Relaxed structures: Ti(0001) on BaF2(110) (fluorite structure)

The metal film is strained to fit the substrate, and the learned potential PET-MAD placed it. DFT then relaxed the substrate's upper half and the film's two nearest planes, with the rest of the film rigid.

The substrate's slab alone (12 Ba and 24 F atoms), relaxed in r2SCAN+rVV10:
36
Lattice="4.3568 6.1615 0 -8.7137 6.1615 0 0 0 27.239" pbc="T T F"
Ba -0.001 0 5.547
F -6.533 4.732 5.5
F -2.176 4.732 5.5
F 2.181 4.732 5.5
Ba -4.357 6.162 5.547
Ba -0.001 6.162 5.547
F -6.535 7.587 5.513
F -2.178 7.587 5.513
F 2.179 7.587 5.513
F 0 1.54 7.596
Ba -2.178 3.081 7.596
Ba 2.178 3.081 7.596
F -4.357 4.621 7.596
F 0 4.621 7.596
F -4.357 7.702 7.596
F 0 7.702 7.596
Ba -2.178 9.242 7.596
F -4.357 10.783 7.596
F -2.177 1.545 9.793
F -2.176 4.618 9.793
F 2.18 4.618 9.793
F -6.534 7.707 9.793
F -2.177 7.707 9.793
F -2.177 10.78 9.793
Ba 0.002 0.001 9.851
Ba -4.355 6.162 9.851
Ba 0.002 6.162 9.851
Ba -2.176 3.082 11.843
Ba -6.533 9.244 11.843
Ba -2.176 9.244 11.843
F 0.003 1.646 11.905
F -4.354 4.519 11.905
F 0.002 4.519 11.905
F -4.354 7.807 11.905
F 0.003 7.807 11.905
F -4.354 10.68 11.905

The strained film alone (44 Ti atoms), relaxed in r2SCAN+rVV10:
44
Lattice="4.3568 6.1615 0 -8.7137 6.1615 0 0 0 27.239" pbc="T T F"
Ti 0.281 0.564 14.152
Ti -1.7 2.804 14.152
Ti 1.073 3.365 14.152
Ti -3.68 5.045 14.152
Ti -0.908 5.605 14.152
Ti 1.865 6.165 14.152
Ti -5.66 7.286 14.152
Ti -2.888 7.846 14.152
Ti -0.115 8.406 14.152
Ti -4.868 10.086 14.152
Ti -2.096 10.646 14.152
Ti -1.269 1.257 16.319
Ti -3.249 3.498 16.319
Ti -0.477 4.058 16.319
Ti 2.296 4.618 16.319
Ti -5.23 5.738 16.319
Ti -2.457 6.298 16.319
Ti 0.315 6.858 16.319
Ti -7.21 7.979 16.319
Ti -4.438 8.539 16.319
Ti -1.665 9.099 16.319
Ti -3.645 11.34 16.319
Ti 0.274 0.449 18.732
Ti -1.706 2.689 18.732
Ti 1.066 3.249 18.732
Ti -3.686 4.93 18.732
Ti -0.914 5.49 18.732
Ti 1.859 6.05 18.732
Ti -5.667 7.17 18.732
Ti -2.894 7.73 18.732
Ti -0.122 8.29 18.732
Ti -4.875 9.971 18.732
Ti -2.102 10.531 18.732
Ti -1.31 1.009 21.046
Ti -3.29 3.249 21.046
Ti -0.518 3.809 21.046
Ti 2.255 4.37 21.046
Ti -5.271 5.49 21.046
Ti -2.498 6.05 21.046
Ti 0.274 6.61 21.046
Ti -7.251 7.73 21.046
Ti -4.479 8.291 21.046
Ti -1.706 8.851 21.046
Ti -3.686 11.091 21.046
